Ta3VC4 (R-3m)

Ta3VC4 was built from Ti3MoC4 (R-3m; itself a constructed crystal) by replacing Ti by Ta, then replacing Mo by V.

Our DFT code relaxed the cell in PBEsol, with our DFT code's soft PAW datasets, plane waves to 420 eV, Gaussian smearing of 0.1 eV. That geometry also served for the hybrid HISS (our DFT code). A copy was also relaxed with the hybrid HSE06 (our DFT code) and the machine-learned potential PET-OMat-S.

Computing times, on virtual CPUs of a shared AMD EPYC server
Method | k-points | One run
PBEsol (our DFT code) | 13×13×13 | 66 s on 1 CPU
r2SCAN (VASP) | 13×13×13 | not given
HISS (our DFT code) | 11×11×11 | 54 s on 12 CPUs
HSE06 (our DFT code) | 11×11×11 | 42 s on 12 CPUs
PET-OMat-S | n/a | under 1 s on 1 CPU
One run is the wall time to compute the 8-atom cell from scratch, at fixed geometry with those k-points, plus any analysis of its bands, orbitals and charges, which differs between methods.

The formation energy's elemental references include diamond-cubic C. HSE06 tends to make a metal's bands too wide and its moments too large, so a GGA is often nearer to measurement. HISS tends to make a metal's bands too wide and its moments too large, so a GGA is often nearer to measurement. HISS is a doubly range-separated hybrid on PBE, with exact exchange only at middle range. The density of states is a broadened average over interpolated bands, and can be 20% or more from the value at the Fermi level itself.

The crystal is trigonal, R-3m (No. 166, hexagonal axes), with a = 3.099 Å, c = 30.089 Å. Its sites are C 6c (0, 0, 0.1284), 6c (0, 0, 0.3766); Ta 3a (0, 0, 0), 6c (0, 0, 0.2469); V 3b (0, 0, 1/2).

Formation energy (eV/atom): PBEsol gives −0.622, HSE06 gives −0.668, PET-OMat-S gives −0.578
Volume per atom (Å³): PBEsol gives 10.43, HSE06 gives 10.46, PET-OMat-S gives 10.71
Bulk modulus (GPa): PET-OMat-S gives 305
Density of states at E_F (states/eV per atom): PBEsol gives 0.37, HSE06 gives 0.30, HISS gives 0.29

It has no band gap in PBEsol, and the states at the Fermi level are mainly Ta d and V d. It has none in HISS or HSE06 either.

At 0 K, PET-OMat-S finds no imaginary vibration in a supercell of 32 atoms.